Relaxed structures from a DFT study of gaseous HfCl4(NCMe); name: (acetonitrile)tetrachlorohafnium

They can include metastable forms and fragments. An ion may have rearranged or come apart. Learned potentials proposed many of the starting structures.

The neutral form of HfCl4(NCMe) (2 C, 4 Cl, 3 H, 1 Hf and 1 N atoms, singlet), relaxed in ωB97X-D3(BJ):
11
pbc="F F F"
Hf -0.624 1.594 -1.573
Cl -1.903 -0.205 -2.377
Cl -1.223 3.184 -3.18
Cl 1.692 1.574 -1.975
Cl -1.4 2.72 0.337
C 0.712 -1.819 1.794
C 0.312 -0.816 0.818
N 0.001 -0.029 0.051
H 0.312 -1.55 2.772
H 1.8 -1.861 1.841
H 0.32 -2.791 1.492

The cation of HfCl4(NCMe) (2 C, 4 Cl, 3 H, 1 Hf and 1 N atoms, charge +1, doublet), relaxed in ωB97X-D3(BJ):
11
pbc="F F F"
Hf -0.831 1.475 -1.334
Cl -2.624 0.217 -1.981
Cl -0.465 2.896 -3.296
Cl 1.386 1.34 -2.398
Cl -1.348 3.005 0.281
C 0.799 -1.828 1.782
C 0.357 -0.837 0.823
N 0.006 -0.052 0.066
H 0.065 -2.636 1.822
H 0.887 -1.358 2.764
H 1.769 -2.222 1.469

The anion of HfCl4(NCMe) (2 C, 4 Cl, 3 H, 1 Hf and 1 N atoms, charge -1, doublet), relaxed in ωB97X-D3(BJ):
11
pbc="F F F"
Hf 0.06 1.613 -1.12
Cl 1.31 3.331 -0.045
Cl -0.544 2.967 -3.068
Cl -2.259 1.567 -0.464
Cl 1.363 0.181 -2.554
C -0.097 -2.035 1.378
C 0.505 -0.665 1.219
N 0.377 0.174 0.363
H 0.701 -2.782 1.388
H -0.798 -2.255 0.564
H -0.616 -2.096 2.338

The neutral form of HfCl3(NCMe) (2 C, 3 Cl, 3 H, 1 Hf and 1 N atoms, doublet), relaxed in ωB97X-D3(BJ):
10
pbc="F F F"
Hf 1.389 1.285 -1.061
Cl 1.821 0.026 -2.98
Cl 0.652 3.409 -1.694
Cl 3.262 1.459 0.314
C -1.422 -1.385 1.11
C -1.017 -0.049 0.596
N -0.066 0.379 -0.027
H -0.692 -2.155 0.84
H -1.522 -1.329 2.195
H -2.404 -1.64 0.707

The cation of HfCl3(NCMe) (2 C, 3 Cl, 3 H, 1 Hf and 1 N atoms, charge +1, singlet), relaxed in ωB97X-D3(BJ):
10
pbc="F F F"
Hf 1.539 1.412 -1.168
Cl 2.054 0.301 -3.093
Cl 0.435 3.373 -1.55
Cl 3.33 1.655 0.224
C -1.545 -1.417 1.173
C -0.617 -0.561 0.467
N 0.119 0.117 -0.094
H -1.226 -2.456 1.059
H -1.547 -1.141 2.23
H -2.543 -1.283 0.75

The anion of HfCl3(NCMe) (2 C, 3 Cl, 3 H, 1 Hf and 1 N atoms, charge -1, singlet), relaxed in ωB97X-D3(BJ):
10
pbc="F F F"
Hf 1.35 0.544 -1.302
Cl 1.878 -1.482 -2.466
Cl 0.049 2.03 -2.666
Cl 3.417 1.681 -0.813
C -1.501 -0.614 1.355
C -0.091 -0.054 1.473
N 0.464 0.171 0.335
H -1.851 -0.719 0.314
H -1.529 -1.59 1.854
H -2.186 0.033 1.914
